Relaxed structures: Pm-3m ScPt3(110) on R-3m KTbS2(10-14)

3 cells of ScPt3(110) on 2 of KTbS2(10-14), with [001] along [1-210]; the film is strained by +2.5% and +1.6% in the plane and −1.2% along its normal. The learned potential PET-MAD placed the film on the substrate, for up to three pairs of terminations. DFT then relaxed up to 6 Å on each side of the interface, with the rest of the substrate held and the rest of the film rigid, and the same atoms of each slab alone.

The interface (14 K, 45 Pt, 28 S, 15 Sc and 14 Tb atoms), relaxed in r2SCAN+rVV10:
116
Lattice="4.0382 0 0 0 17.2846 0 0 0 46.08" pbc="T T F"
K 0.005 5.933 6.948
S 2.022 8.427 6.942
K 0.005 14.575 6.948
S 2.022 17.069 6.942
Tb 0 1.52 7.323
S 2.021 3.438 7.292
Tb 0 10.163 7.323
S 2.021 12.08 7.292
S 0 1.644 9.966
Tb 2.018 3.558 10.039
K 2.021 7.818 10.039
S 0 10.286 9.966
Tb 2.018 12.2 10.039
K 2.021 16.46 10.039
S 4.038 5.407 10.219
S 4.038 14.05 10.219
S 2.019 3.533 12.813
S 2.019 12.175 12.813
K 0 1.095 12.991
Tb 0 5.416 12.991
K 0 9.737 12.991
Tb 0 14.058 12.991
S 2.019 7.299 13.169
S 2.019 15.941 13.169
S 0 5.42 15.758
S 0 14.062 15.758
K 2.019 2.982 15.936
Tb 2.019 7.303 15.936
K 2.019 11.624 15.936
Tb 2.019 15.945 15.936
S 0 0.543 16.114
S 0 9.186 16.114
S 2.019 7.307 18.702
S 2.019 15.949 18.702
Tb 0 0.547 18.88
K 0 4.868 18.88
Tb 0 9.19 18.88
K 0 13.511 18.88
S 2.019 2.43 19.058
S 2.019 11.073 19.058
S 4.037 0.537 21.604
S 4.037 9.177 21.627
Tb 2.018 2.439 21.81
Tb 2.018 11.064 21.802
K 2.018 15.381 21.812
K 2.018 6.726 21.859
S 4.037 12.946 22.037
S 4.037 4.297 22.102
S 2.016 2.294 24.522
S 2.016 11.004 24.524
K 4.035 17.271 24.603
K 4.035 8.701 24.732
Tb 4.035 12.893 24.811
Tb 4.035 4.172 24.939
S 2.016 6.207 24.973
S 2.016 14.865 24.96
Pt 2.015 1.991 26.884
Pt 2.015 7.643 26.933
Pt 2.015 10.683 26.872
Pt 2.015 4.858 26.956
Pt 2.015 13.552 26.978
Pt 2.015 16.326 26.979
Sc 4.034 0.544 28.196
Sc 4.034 12.034 28.24
Pt 4.034 3.437 28.267
Sc 4.034 6.329 28.279
Pt 4.034 9.182 28.253
Pt 4.034 14.936 28.351
Pt 2.014 1.959 29.587
Pt 2.014 4.838 29.633
Pt 2.014 7.753 29.624
Pt 2.014 10.616 29.582
Pt 2.014 13.452 29.632
Pt 2.014 16.424 29.633
Pt 4.034 0.543 31.004
Sc 4.034 3.404 30.99
Pt 4.034 6.289 31.009
Sc 4.034 9.175 30.98
Pt 4.034 12.042 31.002
Sc 4.034 14.939 31.008
Pt 2.014 1.972 32.373
Pt 2.014 4.853 32.373
Pt 2.014 7.734 32.373
Pt 2.014 10.614 32.373
Pt 2.014 13.495 32.373
Pt 2.014 16.376 32.373
Sc 4.034 0.532 33.761
Pt 4.034 3.413 33.761
Sc 4.034 6.293 33.761
Pt 4.034 9.174 33.761
Sc 4.034 12.055 33.761
Pt 4.034 14.936 33.761
Pt 2.015 1.965 35.129
Pt 2.013 4.86 35.13
Pt 2.015 7.727 35.129
Pt 2.013 10.622 35.13
Pt 2.015 13.488 35.129
Pt 2.013 16.383 35.13
Pt 4.034 0.536 36.537
Sc 4.031 3.414 36.476
Pt 4.034 6.298 36.537
Sc 4.031 9.175 36.476
Pt 4.034 12.059 36.537
Sc 4.031 14.937 36.476
Pt 2.013 1.942 38.007
Pt 2.013 4.884 38.006
Pt 2.013 7.703 38.007
Pt 2.013 10.645 38.006
Pt 2.013 13.465 38.007
Pt 2.013 16.407 38.006
Pt 4.031 3.41 39.052
Pt 4.031 9.171 39.052
Pt 4.031 14.933 39.052
Sc 4.032 0.535 39.171
Sc 4.032 6.297 39.171
Sc 4.032 12.059 39.171

The strained slab of Pm-3m ScPt3(110) alone (45 Pt and 15 Sc atoms), relaxed in r2SCAN+rVV10:
60
Lattice="4.0382 0 0 0 17.2846 0 0 0 25.6" pbc="T T F"
Pt 2.012 1.925 6.709
Pt 2.012 4.893 6.71
Pt 2.012 7.687 6.71
Pt 2.012 10.655 6.709
Pt 2.012 13.448 6.71
Pt 2.012 16.416 6.709
Sc 4.032 0.529 7.903
Sc 4.032 6.291 7.903
Sc 4.032 12.052 7.903
Pt 4.031 3.409 7.994
Pt 4.031 9.17 7.994
Pt 4.032 14.932 7.994
Pt 2.012 1.974 9.37
Pt 2.012 4.842 9.37
Pt 2.012 7.736 9.37
Pt 2.012 10.604 9.37
Pt 2.012 13.497 9.37
Pt 2.012 16.365 9.37
Pt 4.031 0.526 10.729
Sc 4.031 3.407 10.726
Pt 4.031 6.287 10.729
Sc 4.031 9.168 10.726
Pt 4.031 12.049 10.729
Sc 4.031 14.93 10.726
Pt 2.012 1.966 12.093
Pt 2.012 4.846 12.093
Pt 2.012 7.727 12.093
Pt 2.012 10.608 12.093
Pt 2.012 13.489 12.093
Pt 2.012 16.369 12.093
Sc 4.031 0.525 13.481
Pt 4.031 3.406 13.481
Sc 4.031 6.287 13.481
Pt 4.031 9.168 13.481
Sc 4.031 12.048 13.481
Pt 4.031 14.929 13.481
Pt 2.012 1.959 14.849
Pt 2.012 7.72 14.849
Pt 2.012 13.482 14.849
Pt 2.011 4.854 14.85
Pt 2.011 10.615 14.85
Pt 2.011 16.377 14.85
Sc 4.029 3.407 16.196
Sc 4.029 9.169 16.196
Sc 4.029 14.93 16.196
Pt 4.031 0.53 16.257
Pt 4.031 6.291 16.257
Pt 4.031 12.053 16.257
Pt 2.011 1.935 17.727
Pt 2.01 4.877 17.726
Pt 2.011 7.697 17.727
Pt 2.01 10.639 17.726
Pt 2.011 13.458 17.727
Pt 2.01 16.4 17.726
Pt 4.029 3.403 18.772
Pt 4.029 9.165 18.772
Pt 4.029 14.926 18.772
Sc 4.029 0.529 18.891
Sc 4.029 6.291 18.891
Sc 4.029 12.052 18.891

The interface (14 K, 45 Pt, 28 S, 15 Sc and 14 Tb atoms), relaxed in r2SCAN+rVV10:
116
Lattice="4.0382 0 0 0 17.2846 0 0 0 46.08" pbc="T T F"
K 0.005 5.933 6.845
S 2.022 8.427 6.839
K 0.005 14.575 6.845
S 2.022 17.069 6.839
Tb 0 1.52 7.22
S 2.021 3.438 7.189
Tb 0 10.163 7.22
S 2.021 12.08 7.189
S 0 1.644 9.863
Tb 2.018 3.558 9.936
K 2.021 7.818 9.937
S 0 10.286 9.863
Tb 2.018 12.2 9.936
K 2.021 16.46 9.937
S 4.038 5.407 10.116
S 4.038 14.05 10.116
S 2.019 3.533 12.711
S 2.019 12.175 12.711
K 0 1.095 12.889
Tb 0 5.416 12.889
K 0 9.737 12.889
Tb 0 14.058 12.889
S 2.019 7.299 13.067
S 2.019 15.941 13.067
S 0 5.42 15.655
S 0 14.062 15.655
K 2.019 2.982 15.833
Tb 2.019 7.303 15.833
K 2.019 11.624 15.833
Tb 2.019 15.945 15.833
S 0 0.543 16.011
S 0 9.186 16.011
S 2.019 7.307 18.6
S 2.019 15.949 18.6
Tb 0 0.547 18.778
K 0 4.868 18.778
Tb 0 9.19 18.778
K 0 13.511 18.778
S 2.019 2.43 18.956
S 2.019 11.073 18.956
S 0.001 0.495 21.474
S 0.001 9.211 21.571
Tb 2.02 2.395 21.671
K 2.02 6.704 21.713
K 2.02 15.363 21.685
Tb 2.02 11.113 21.752
S 0.001 4.221 21.93
S 0.001 12.984 22.029
K 0.002 0.021 24.401
S 2.021 2.164 24.401
S 2.021 11.15 24.526
Tb 0.002 3.952 24.721
S 2.021 5.873 24.679
K 0.002 8.481 24.734
Tb 0.002 13.175 24.901
S 2.021 15.109 24.87
Pt 2.022 2.49 26.948
Sc 2.021 11.054 27.04
Pt 2.021 13.919 27.039
Sc 2.021 5.461 27.116
Sc 2.022 16.78 27.099
Pt 2.022 8.245 27.325
Pt 0.002 0.97 28.207
Pt 0.002 3.938 28.201
Pt 0.002 9.717 28.309
Pt 0.002 12.504 28.259
Pt 0.002 15.414 28.326
Pt 0.002 6.775 28.365
Sc 2.022 2.457 29.66
Pt 2.022 11.116 29.748
Sc 2.022 13.968 29.747
Pt 2.022 16.881 29.736
Pt 2.022 5.312 29.77
Sc 2.022 8.233 29.852
Pt 0.003 1.016 31.115
Pt 0.003 3.874 31.108
Pt 0.003 12.547 31.133
Pt 0.003 15.446 31.143
Pt 0.003 6.747 31.159
Pt 0.003 9.697 31.151
Pt 2.022 2.46 32.508
Sc 2.022 5.34 32.508
Pt 2.022 8.221 32.508
Sc 2.022 11.102 32.508
Pt 2.022 13.983 32.508
Sc 2.022 16.864 32.508
Pt 0.003 1.019 33.896
Pt 0.003 3.9 33.896
Pt 0.003 6.781 33.896
Pt 0.003 9.662 33.896
Pt 0.003 12.542 33.896
Pt 0.003 15.423 33.896
Sc 2.024 2.463 35.269
Pt 2.022 5.344 35.262
Sc 2.024 8.224 35.269
Pt 2.022 11.105 35.262
Sc 2.024 13.986 35.269
Pt 2.022 16.867 35.262
Pt 0.002 1.028 36.608
Pt 0.003 3.896 36.606
Pt 0.002 6.789 36.608
Pt 0.003 9.658 36.606
Pt 0.002 12.551 36.608
Pt 0.003 15.419 36.606
Pt 2.025 2.467 38.011
Pt 2.025 8.229 38.011
Pt 2.025 13.99 38.011
Sc 2.027 5.35 38.084
Sc 2.027 11.112 38.084
Sc 2.027 16.873 38.084
Pt 0.005 0.98 39.28
Pt 0.006 3.952 39.279
Pt 0.005 6.742 39.28
Pt 0.006 9.714 39.279
Pt 0.005 12.503 39.28
Pt 0.006 15.475 39.279

The strained slab of Pm-3m ScPt3(110) alone (45 Pt and 15 Sc atoms), relaxed in r2SCAN+rVV10:
60
Lattice="4.0382 0 0 0 17.2846 0 0 0 25.6" pbc="T T F"
Sc 2.025 5.32 6.705
Sc 2.025 11.082 6.705
Sc 2.025 16.843 6.705
Pt 2.024 2.437 6.824
Pt 2.024 8.199 6.824
Pt 2.024 13.96 6.824
Pt 0.005 0.964 7.869
Pt 0.005 3.911 7.869
Pt 0.005 6.726 7.869
Pt 0.005 9.672 7.869
Pt 0.005 12.487 7.869
Pt 0.005 15.434 7.869
Pt 2.025 5.319 9.337
Pt 2.025 11.081 9.337
Pt 2.025 16.842 9.337
Sc 2.025 2.438 9.396
Sc 2.025 8.2 9.396
Sc 2.025 13.961 9.396
Pt 0.006 0.986 10.741
Pt 0.006 3.889 10.741
Pt 0.006 6.747 10.741
Pt 0.006 9.651 10.741
Pt 0.006 12.509 10.741
Pt 0.006 15.412 10.741
Pt 2.025 2.437 12.12
Sc 2.025 5.318 12.12
Pt 2.025 8.198 12.12
Sc 2.025 11.079 12.12
Pt 2.025 13.96 12.12
Sc 2.025 16.841 12.12
Pt 0.006 0.997 13.508
Pt 0.006 3.877 13.508
Pt 0.006 6.758 13.508
Pt 0.006 9.639 13.508
Pt 0.006 12.52 13.508
Pt 0.006 15.4 13.508
Sc 2.027 2.44 14.881
Pt 2.025 5.321 14.873
Sc 2.027 8.201 14.881
Pt 2.025 11.082 14.873
Sc 2.027 13.963 14.881
Pt 2.025 16.844 14.873
Pt 0.006 1.005 16.219
Pt 0.007 3.873 16.217
Pt 0.006 6.766 16.219
Pt 0.007 9.635 16.217
Pt 0.006 12.528 16.219
Pt 0.007 15.396 16.217
Pt 2.029 2.445 17.623
Pt 2.029 8.206 17.623
Pt 2.029 13.968 17.623
Sc 2.03 5.327 17.696
Sc 2.03 11.089 17.696
Sc 2.03 16.85 17.696
Pt 0.008 0.957 18.892
Pt 0.009 3.929 18.89
Pt 0.008 6.719 18.892
Pt 0.009 9.691 18.89
Pt 0.008 12.48 18.892
Pt 0.009 15.453 18.89
